Relaxed structures from a DFT study of a vacancy of Si next to interstitial H in SiC (P63mc); 4H polytype

They can include metastable forms, forms that only their symmetry keeps from distorting, and reference structures, such as a clean host or a free molecule. Many lattices were held, and may come from another functional. Learned potentials proposed many of the starting structures, and made any amorphous part.

A supercell with the defect (48 C, 1 H and 47 Si atoms, charge -3), relaxed in r2SCAN:
96
Lattice="9.2337 5.3311 0 -9.2337 5.3311 0 0 5.3311 10.0772" pbc="T T T"
C -1.542 2.668 1.895
C 1.537 2.666 1.889
C -6.158 5.333 1.89
C -3.075 5.333 1.891
C 0.002 5.333 1.89
C 3.08 5.328 1.886
C 6.155 5.329 1.887
C -1.536 7.997 1.89
C 1.544 7.999 1.895
C 4.617 7.995 1.888
C -0.001 10.663 1.891
C -4.616 7.988 2.047
Si 0.009 1.781 2.512
Si -4.616 4.449 2.514
Si -1.541 4.447 2.518
Si 1.55 4.437 2.51
Si 4.618 4.389 2.492
Si -6.117 7.137 2.504
Si -3.114 7.138 2.506
Si -0.007 7.113 2.512
Si 3.082 7.095 2.513
Si 6.155 7.095 2.514
Si -1.547 9.768 2.511
Si 1.544 9.778 2.518
C -1.535 4.437 4.415
C 1.541 4.439 4.415
C -6.18 7.095 4.427
C -3.051 7.094 4.428
C 0.004 7.102 4.411
C 3.08 7.11 4.411
C 6.156 7.11 4.411
C -4.615 9.798 4.425
C -1.538 9.77 4.416
C 1.538 9.768 4.415
C 4.618 9.775 4.412
C -0.001 12.433 4.411
Si -3.074 5.336 5.047
Si 0.001 5.328 5.043
Si 3.085 5.332 5.04
Si -7.694 7.988 5.046
Si -4.616 7.997 4.997
Si -1.538 7.989 5.046
Si 1.54 7.991 5.041
Si 7.695 7.99 5.041
Si -3.083 10.664 5.04
Si 0.001 10.659 5.043
Si 3.076 10.668 5.047
Si 4.617 8 5.056
C -0.008 5.328 6.931
C -4.617 7.999 6.913
C -1.535 7.999 6.933
C 1.536 7.986 6.913
C 4.616 7.999 6.929
C -6.163 10.66 6.922
C -3.071 10.662 6.923
C 0.008 10.659 6.932
C 3.084 10.663 6.917
C 6.15 10.662 6.917
C -1.536 13.317 6.913
C 1.533 13.33 6.932
Si -1.553 6.216 7.574
Si 1.537 6.223 7.562
Si -6.155 8.886 7.556
Si -3.081 8.886 7.557
Si 0.009 8.882 7.576
Si 3.069 8.89 7.614
Si 6.163 8.889 7.615
Si 1.551 11.548 7.574
Si 4.617 11.547 7.555
Si -4.618 11.561 7.556
Si -1.538 11.555 7.562
Si -0.013 14.213 7.577
C 2.925 8.967 9.387
C 6.308 8.967 9.386
C -4.618 11.473 9.421
C 4.618 11.554 9.448
C 1.535 6.226 9.454
C -1.537 6.255 9.464
C -6.15 8.884 9.453
C -3.084 8.887 9.455
C -0.029 8.891 9.465
C -1.536 11.558 9.455
C 1.538 11.586 9.464
C 0.026 14.223 9.467
H -4.62 12.511 9.792
Si -0.006 5.339 10.068
Si -1.545 8.009 10.074
Si 1.573 8.032 10.057
Si 3.081 10.61 10.052
Si 6.155 10.612 10.051
Si -6.157 10.669 10.072
Si -3.078 10.671 10.072
Si 0.008 10.67 10.067
Si 1.546 13.34 10.074
Si 4.618 13.319 10.067
Si -1.573 13.363 10.057

A supercell with the defect (48 C, 1 H and 47 Si atoms, charge -3), relaxed in HSE06:
96
Lattice="9.2337 5.3311 0 -9.2337 5.3311 0 0 5.3311 10.0772" pbc="T T T"
C -1.542 2.668 1.896
C 1.537 2.665 1.889
C -6.158 5.333 1.89
C -3.075 5.333 1.891
C 0.002 5.332 1.891
C 3.08 5.328 1.887
C 6.155 5.329 1.887
C -1.536 7.997 1.891
C 1.544 7.999 1.896
C 4.617 7.996 1.888
C -0.001 10.663 1.892
C -4.616 7.988 2.053
Si 0.009 1.781 2.512
Si -4.616 4.449 2.514
Si -1.541 4.447 2.518
Si 1.55 4.436 2.51
Si 4.618 4.39 2.494
Si -6.118 7.137 2.506
Si -3.113 7.137 2.508
Si -0.006 7.112 2.512
Si 3.082 7.095 2.513
Si 6.154 7.095 2.513
Si -1.548 9.768 2.511
Si 1.543 9.778 2.518
C -1.535 4.437 4.415
C 1.54 4.438 4.415
C -6.182 7.094 4.428
C -3.049 7.094 4.429
C 0.004 7.102 4.412
C 3.08 7.11 4.41
C 6.156 7.11 4.411
C -4.615 9.799 4.425
C -1.537 9.77 4.416
C 1.538 9.768 4.416
C 4.618 9.775 4.411
C -0.001 12.433 4.411
Si -3.074 5.336 5.046
Si 0.001 5.327 5.043
Si 3.084 5.332 5.039
Si -7.695 7.988 5.046
Si -4.616 7.996 4.994
Si -1.537 7.989 5.047
Si 1.54 7.99 5.04
Si 7.695 7.99 5.04
Si -3.082 10.664 5.04
Si 0.001 10.658 5.043
Si 3.076 10.667 5.046
Si 4.617 8 5.054
C -0.008 5.328 6.932
C -4.617 7.999 6.912
C -1.534 7.999 6.934
C 1.536 7.985 6.912
C 4.616 7.999 6.927
C -6.163 10.66 6.922
C -3.071 10.661 6.923
C 0.007 10.658 6.933
C 3.084 10.663 6.916
C 6.15 10.662 6.916
C -1.536 13.317 6.912
C 1.532 13.33 6.933
Si -1.553 6.216 7.575
Si 1.537 6.223 7.563
Si -6.155 8.885 7.556
Si -3.081 8.886 7.556
Si 0.01 8.881 7.577
Si 3.069 8.89 7.612
Si 6.163 8.889 7.613
Si 1.552 11.547 7.574
Si 4.617 11.548 7.555
Si -4.618 11.56 7.555
Si -1.538 11.555 7.563
Si -0.014 14.213 7.578
C 2.922 8.969 9.385
C 6.312 8.969 9.383
C -4.618 11.474 9.421
C 4.618 11.554 9.448
C 1.533 6.226 9.455
C -1.537 6.256 9.465
C -6.15 8.885 9.453
C -3.085 8.888 9.454
C -0.03 8.891 9.466
C -1.535 11.558 9.455
C 1.538 11.587 9.464
C 0.028 14.223 9.467
H -4.621 12.513 9.793
Si -0.007 5.339 10.068
Si -1.546 8.009 10.074
Si 1.571 8.032 10.056
Si 3.08 10.611 10.051
Si 6.156 10.613 10.051
Si -6.157 10.669 10.072
Si -3.078 10.671 10.072
Si 0.009 10.67 10.067
Si 1.547 13.341 10.074
Si 4.618 13.319 10.066
Si -1.571 13.364 10.056

A supercell with the defect (48 C, 1 H and 47 Si atoms, charge -3), relaxed in PBEsol:
96
Lattice="9.2337 5.3311 0 -9.2337 5.3311 0 0 5.3311 10.0772" pbc="T T T"
C -1.542 2.668 1.896
C 1.537 2.664 1.889
C -6.159 5.333 1.89
C -3.074 5.333 1.891
C 0.003 5.332 1.891
C 3.08 5.329 1.886
C 6.155 5.33 1.886
C -1.535 7.996 1.891
C 1.544 7.999 1.895
C 4.618 7.996 1.888
C -0.002 10.662 1.892
C -4.616 7.988 2.031
Si 0.008 1.78 2.513
Si -4.616 4.449 2.514
Si -1.54 4.447 2.518
Si 1.551 4.436 2.511
Si 4.619 4.392 2.491
Si -6.12 7.135 2.503
Si -3.111 7.135 2.505
Si -0.005 7.112 2.513
Si 3.082 7.095 2.512
Si 6.154 7.096 2.513
Si -1.548 9.768 2.512
Si 1.543 9.777 2.518
C -1.535 4.436 4.415
C 1.541 4.438 4.415
C -6.181 7.094 4.423
C -3.05 7.094 4.425
C 0.004 7.101 4.411
C 3.081 7.11 4.409
C 6.156 7.11 4.41
C -4.614 9.798 4.42
C -1.538 9.769 4.416
C 1.538 9.767 4.415
C 4.618 9.774 4.41
C -0.002 12.432 4.411
Si -3.075 5.335 5.046
Si 0.002 5.327 5.044
Si 3.085 5.333 5.039
Si -7.695 7.987 5.047
Si -4.616 7.996 4.992
Si -1.537 7.988 5.047
Si 1.541 7.99 5.041
Si 7.695 7.989 5.041
Si -3.082 10.665 5.041
Si 0.001 10.658 5.044
Si 3.076 10.667 5.046
Si 4.618 7.999 5.053
C -0.009 5.327 6.932
C -4.617 7.998 6.909
C -1.534 7.998 6.935
C 1.538 7.985 6.914
C 4.616 7.999 6.924
C -6.163 10.66 6.923
C -3.072 10.661 6.924
C 0.008 10.657 6.934
C 3.085 10.661 6.917
C 6.149 10.659 6.917
C -1.539 13.316 6.913
C 1.531 13.329 6.934
Si -1.554 6.214 7.575
Si 1.536 6.222 7.563
Si -6.155 8.885 7.555
Si -3.082 8.886 7.557
Si 0.011 8.88 7.578
Si 3.071 8.888 7.611
Si 6.16 8.887 7.612
Si 1.553 11.546 7.574
Si 4.617 11.548 7.554
Si -4.619 11.562 7.557
Si -1.538 11.553 7.563
Si -0.017 14.212 7.579
C 2.939 8.958 9.393
C 6.295 8.958 9.392
C -4.619 11.49 9.426
C 4.618 11.555 9.448
C 1.531 6.225 9.456
C -1.541 6.254 9.466
C -6.149 8.887 9.452
C -3.086 8.891 9.454
C -0.026 8.889 9.467
C -1.533 11.557 9.456
C 1.542 11.585 9.465
C 0.023 14.221 9.469
H -4.621 12.545 9.804
Si -0.01 5.338 10.069
Si -4.616 7.99 10.066
Si -1.546 8.01 10.074
Si 1.572 8.028 10.058
Si 3.084 10.611 10.052
Si 6.153 10.614 10.052
Si -6.156 10.672 10.071
Si -3.079 10.675 10.072
Si 0.012 10.669 10.067
Si 1.548 13.341 10.075
Si -1.572 13.359 10.059

A supercell with the defect (48 C, 1 H and 47 Si atoms, charge -3), relaxed in RPBE:
96
Lattice="9.2337 5.3311 0 -9.2337 5.3311 0 0 5.3311 10.0772" pbc="T T T"
C -1.542 2.668 1.896
C 1.537 2.664 1.889
C -6.158 5.333 1.89
C -3.074 5.334 1.891
C 0.003 5.332 1.891
C 3.081 5.329 1.886
C 6.154 5.33 1.886
C -1.535 7.996 1.891
C 1.544 7.999 1.895
C 4.617 7.997 1.888
C -0.002 10.663 1.892
C -4.616 7.988 2.024
Si 0.008 1.781 2.513
Si -4.616 4.449 2.514
Si -1.54 4.447 2.519
Si 1.551 4.436 2.511
Si 4.619 4.391 2.49
Si -6.118 7.137 2.503
Si -3.113 7.137 2.505
Si -0.006 7.112 2.513
Si 3.082 7.095 2.513
Si 6.154 7.095 2.514
Si -1.548 9.768 2.512
Si 1.543 9.778 2.518
C -1.535 4.437 4.415
C 1.541 4.438 4.415
C -6.18 7.094 4.423
C -3.05 7.094 4.425
C 0.004 7.102 4.411
C 3.081 7.11 4.409
C 6.156 7.11 4.41
C -4.615 9.798 4.42
C -1.538 9.77 4.416
C 1.538 9.767 4.415
C 4.618 9.775 4.41
C -0.002 12.433 4.411
Si -3.075 5.335 5.046
Si 0.002 5.327 5.043
Si 3.085 5.333 5.039
Si -7.695 7.988 5.046
Si -4.616 7.996 4.992
Si -1.537 7.989 5.047
Si 1.541 7.99 5.041
Si 7.695 7.99 5.041
Si -3.082 10.665 5.04
Si 0.001 10.659 5.044
Si 3.076 10.667 5.046
Si 4.618 8 5.054
C -0.008 5.327 6.932
C -4.617 7.998 6.909
C -1.534 7.998 6.935
C 1.538 7.986 6.914
C 4.616 8 6.926
C -6.162 10.66 6.923
C -3.072 10.662 6.924
C 0.008 10.658 6.933
C 3.085 10.661 6.917
C 6.149 10.66 6.917
C -1.539 13.317 6.914
C 1.531 13.329 6.934
Si -1.554 6.214 7.575
Si 1.536 6.222 7.564
Si -6.155 8.885 7.555
Si -3.082 8.886 7.557
Si 0.011 8.881 7.578
Si 3.071 8.888 7.614
Si 6.16 8.888 7.615
Si 1.553 11.546 7.574
Si 4.617 11.548 7.555
Si -4.618 11.562 7.557
Si -1.538 11.554 7.564
Si -0.016 14.213 7.579
C 2.948 8.953 9.397
C 6.285 8.954 9.396
C -4.619 11.491 9.426
C 4.618 11.555 9.448
C 1.532 6.226 9.456
C -1.541 6.253 9.466
C -6.149 8.887 9.452
C -3.086 8.891 9.454
C -0.025 8.889 9.466
C -1.533 11.558 9.456
C 1.542 11.584 9.465
C 0.023 14.221 9.469
H -4.621 12.534 9.799
Si -0.009 5.338 10.068
Si -1.546 8.01 10.074
Si 1.575 8.03 10.058
Si 3.084 10.609 10.052
Si 6.153 10.611 10.052
Si -6.156 10.672 10.071
Si -3.079 10.674 10.072
Si 0.011 10.67 10.067
Si 1.547 13.341 10.074
Si 4.618 13.32 10.066
Si -1.575 13.362 10.058
